Relaxed structures: Im-3m Fe(110) on Pbcn V2C(110)

6 cells of Fe(110) on 1 of V2C(110), with [1-1-1] along [001]; the film is strained by +4.3% and +1.1% in the plane and −2.9% along its normal. The learned potential PET-MAD placed the film on the substrate, for up to three pairs of terminations. DFT then relaxed up to 6 Å on each side of the interface, with the rest of the substrate held and the rest of the film rigid, and the same atoms of each slab alone.

The interface (C16Fe36V32), relaxed in r2SCAN+rVV10:
84
Lattice="4.997 0 0 0 7.2938 0 0 0 38.4" pbc="T T F"
C 3.866 1.884 6.99
C 3.63 5.527 6.989
V 4.492 0.021 7.111
V 3.002 3.667 7.109
C 1.235 0.598 7.772
C 1.265 4.245 7.773
V 0.46 2.433 7.942
V 2.04 6.079 7.942
V 2.886 1.327 8.647
V 4.612 4.973 8.647
V 0.358 0.169 9.616
V 2.143 3.816 9.616
V 4.634 2.741 10.425
V 2.863 6.388 10.424
C 3.733 0.919 10.473
C 3.764 4.566 10.473
V 2.118 1.576 11.41
C 1.256 3.413 11.372
V 0.382 5.222 11.408
C 1.243 7.06 11.373
V 4.618 0.532 12.243
V 2.877 4.179 12.243
V 0.379 2.932 13.129
V 2.12 6.579 13.129
C 3.748 0.041 14.014
V 2.877 1.877 13.957
C 3.748 3.687 14.014
V 4.618 5.524 13.957
V 0.383 0.727 14.943
C 1.249 2.566 14.891
V 2.119 4.375 14.939
C 1.249 6.21 14.898
V 4.624 3.33 15.788
V 2.884 6.964 15.784
V 2.14 2.085 16.649
V 0.407 5.709 16.68
V 4.637 1.042 17.443
V 2.892 4.681 17.486
C 3.784 6.499 17.541
C 3.754 2.849 17.557
C 1.255 1.713 18.375
C 1.266 5.367 18.481
V 2.17 7.173 18.527
V 0.337 3.552 18.618
V 2.855 2.368 19.286
V 4.688 6.187 19.316
V 2.543 4.826 19.978
V 0.309 1.35 20.096
Fe 3.283 0.15 21.337
Fe 4.881 4.952 21.541
Fe 1.527 2.763 21.555
Fe 3.962 2.752 21.557
Fe 0.893 7.135 21.619
Fe 2.402 5.074 22.079
Fe 2.445 1.379 23.476
Fe 4.938 1.387 23.463
Fe 0.757 3.832 23.627
Fe 4.089 6.271 23.566
Fe 3.295 3.74 23.707
Fe 1.547 6.327 23.76
Fe 3.262 0.198 25.547
Fe 0.744 0.236 25.588
Fe 1.646 2.6 25.558
Fe 4.155 2.586 25.578
Fe 2.45 5.042 25.601
Fe 4.939 5.058 25.583
Fe 2.462 1.413 27.537
Fe 4.96 1.413 27.537
Fe 0.796 3.844 27.537
Fe 3.295 3.844 27.537
Fe 1.629 6.276 27.537
Fe 4.127 6.276 27.537
Fe 0.796 0.197 29.496
Fe 3.295 0.197 29.496
Fe 1.629 2.629 29.496
Fe 4.127 2.629 29.496
Fe 2.462 5.06 29.496
Fe 4.96 5.06 29.496
Fe 2.462 1.413 31.455
Fe 4.96 1.413 31.455
Fe 0.796 3.844 31.455
Fe 3.295 3.844 31.455
Fe 1.629 6.276 31.455
Fe 4.127 6.276 31.455

The strained slab of Im-3m Fe(110) alone (Fe36), relaxed in r2SCAN+rVV10:
36
Lattice="4.997 0 0 0 7.2938 0 0 0 23.04" pbc="T T F"
Fe 0.919 0.446 6.66
Fe 3.418 0.446 6.66
Fe 1.752 2.877 6.66
Fe 4.25 2.877 6.66
Fe 0.086 5.308 6.66
Fe 2.585 5.308 6.66
Fe 0.086 1.661 8.574
Fe 2.585 1.661 8.574
Fe 0.919 4.093 8.574
Fe 3.418 4.093 8.574
Fe 1.752 6.524 8.575
Fe 4.25 6.524 8.574
Fe 0.919 0.446 10.545
Fe 3.418 0.446 10.545
Fe 1.752 2.877 10.545
Fe 4.25 2.877 10.545
Fe 0.086 5.308 10.545
Fe 2.585 5.308 10.545
Fe 0.086 1.661 12.5
Fe 2.585 1.661 12.5
Fe 0.919 4.093 12.5
Fe 3.418 4.093 12.5
Fe 1.752 6.524 12.5
Fe 4.251 6.524 12.5
Fe 0.919 0.446 14.459
Fe 3.418 0.446 14.459
Fe 1.752 2.877 14.459
Fe 4.251 2.877 14.459
Fe 0.086 5.308 14.459
Fe 2.585 5.308 14.459
Fe 0.086 1.661 16.418
Fe 2.585 1.661 16.418
Fe 0.919 4.093 16.418
Fe 3.418 4.093 16.418
Fe 1.752 6.524 16.418
Fe 4.251 6.524 16.418

The interface (C16Fe36V32), relaxed in r2SCAN+rVV10:
84
Lattice="4.997 0 0 0 7.2938 0 0 0 38.4" pbc="T T F"
V 2.119 1.084 6.979
V 0.383 4.744 6.979
C 3.785 1.781 7.527
C 3.711 5.429 7.53
V 2.959 3.584 7.81
V 4.543 7.229 7.814
V 0.412 2.427 8.519
V 2.09 6.074 8.523
C 1.257 0.61 8.623
C 1.245 4.255 8.619
V 2.92 1.356 9.469
V 4.579 5.002 9.469
V 0.382 0.175 10.356
V 2.118 3.822 10.355
C 3.748 0.918 11.24
V 4.625 2.754 11.189
C 3.748 4.566 11.24
V 2.871 6.401 11.189
C 1.249 3.424 12.117
C 1.249 7.07 12.117
V 2.12 1.587 12.174
V 0.379 5.233 12.174
V 4.618 0.532 13.002
V 2.877 4.179 13.002
V 0.379 2.932 13.889
V 2.12 6.579 13.889
V 2.877 1.877 14.716
V 4.618 5.524 14.716
C 3.748 0.041 14.773
C 3.748 3.687 14.773
V 0.405 0.722 15.664
C 1.256 2.568 15.664
V 2.133 4.369 15.721
C 1.245 6.191 15.667
V 2.889 6.938 16.518
V 4.632 3.368 16.55
V 2.071 2.135 17.467
V 0.484 5.678 17.476
V 4.611 1.129 18.038
C 3.842 6.495 18.203
C 3.795 2.931 18.314
V 2.905 4.726 18.419
V 2.25 7.142 19.176
C 1.15 1.499 19.349
V 0.453 3.466 19.447
C 1.289 5.409 19.495
V 4.813 6.918 19.881
V 2.957 2.275 19.971
Fe 1.198 1.006 21.536
Fe 2.944 5.705 21.48
Fe 0.498 5.596 21.606
Fe 3.697 0.86 21.707
Fe 4.489 3.328 21.7
Fe 2.003 3.413 21.748
Fe 0.4 2.104 23.611
Fe 2.895 2.117 23.627
Fe 3.719 4.58 23.61
Fe 2.074 6.977 23.557
Fe 4.589 6.951 23.577
Fe 1.223 4.559 23.663
Fe 1.254 0.905 25.56
Fe 3.752 0.904 25.558
Fe 2.08 3.343 25.589
Fe 4.577 3.341 25.572
Fe 0.408 5.785 25.581
Fe 2.908 5.783 25.562
Fe 0.419 2.131 27.528
Fe 2.917 2.131 27.528
Fe 1.252 4.563 27.528
Fe 3.75 4.563 27.528
Fe 2.084 6.994 27.528
Fe 4.583 6.994 27.528
Fe 1.252 0.916 29.487
Fe 3.75 0.916 29.487
Fe 2.084 3.347 29.487
Fe 4.583 3.347 29.487
Fe 0.419 5.778 29.487
Fe 2.917 5.778 29.487
Fe 0.419 2.131 31.446
Fe 2.917 2.131 31.446
Fe 1.252 4.563 31.446
Fe 3.75 4.563 31.446
Fe 2.084 6.994 31.446
Fe 4.583 6.994 31.446

The interface (C16Fe36V32), relaxed in r2SCAN+rVV10:
84
Lattice="4.997 0 0 0 7.2938 0 0 0 38.4" pbc="T T F"
V 0.065 2.367 7.031
V 2.433 6.012 7.03
V 2.068 0.983 7.741
V 0.432 4.63 7.74
C 3.742 1.765 8.395
V 2.838 3.602 8.406
C 3.756 5.414 8.393
V 4.665 7.248 8.406
V 0.37 2.442 9.431
V 2.13 6.09 9.431
C 1.259 0.63 9.472
C 1.244 4.274 9.471
V 2.92 1.405 10.267
V 4.579 5.049 10.265
V 0.363 0.157 11.182
V 2.137 3.804 11.183
V 4.62 2.755 12.026
V 2.876 6.402 12.025
C 3.743 0.923 12.051
C 3.753 4.571 12.05
C 1.249 3.424 12.934
C 1.249 7.07 12.934
V 2.12 1.587 12.991
V 0.379 5.233 12.991
V 4.618 0.532 13.819
V 2.877 4.179 13.819
V 0.379 2.932 14.705
V 2.12 6.579 14.705
V 2.891 1.878 15.525
V 4.634 5.525 15.538
C 3.769 0.045 15.579
C 3.747 3.7 15.586
V 0.407 0.712 16.541
C 1.261 2.543 16.466
C 1.274 6.192 16.485
V 2.125 4.353 16.573
V 4.638 3.318 17.329
V 2.926 6.936 17.326
V 2.211 2.102 18.24
V 0.482 5.788 18.32
V 4.617 1.042 19.093
C 3.765 2.83 19.235
V 3.021 4.688 19.164
C 3.855 6.488 19.161
V 0.552 3.511 19.631
V 2.084 7.178 19.743
C 1.34 1.702 19.973
C 1.41 5.276 20.169
Fe 4.772 6.106 21.043
Fe 3.104 1.37 21.486
Fe 3.985 3.697 21.607
Fe 0.588 1.275 21.667
Fe 1.531 3.76 21.692
Fe 2.42 6.051 21.785
Fe 3.994 0.025 23.46
Fe 1.492 0.051 23.586
Fe 2.32 2.447 23.584
Fe 4.808 2.49 23.584
Fe 0.641 4.944 23.559
Fe 3.175 4.852 23.634
Fe 0.663 1.248 25.53
Fe 3.175 1.235 25.526
Fe 1.501 3.677 25.541
Fe 2.327 6.116 25.532
Fe 4.823 6.122 25.516
Fe 4.005 3.674 25.558
Fe 1.505 0.035 27.491
Fe 4.003 0.035 27.491
Fe 2.338 2.467 27.491
Fe 4.836 2.467 27.491
Fe 0.672 4.898 27.491
Fe 3.171 4.898 27.491
Fe 0.672 1.251 29.451
Fe 3.171 1.251 29.451
Fe 1.505 3.682 29.451
Fe 4.003 3.682 29.451
Fe 2.338 6.114 29.451
Fe 4.836 6.114 29.451
Fe 1.505 0.035 31.41
Fe 4.003 0.035 31.41
Fe 2.338 2.467 31.41
Fe 4.836 2.467 31.41
Fe 0.672 4.898 31.41
Fe 3.171 4.898 31.41
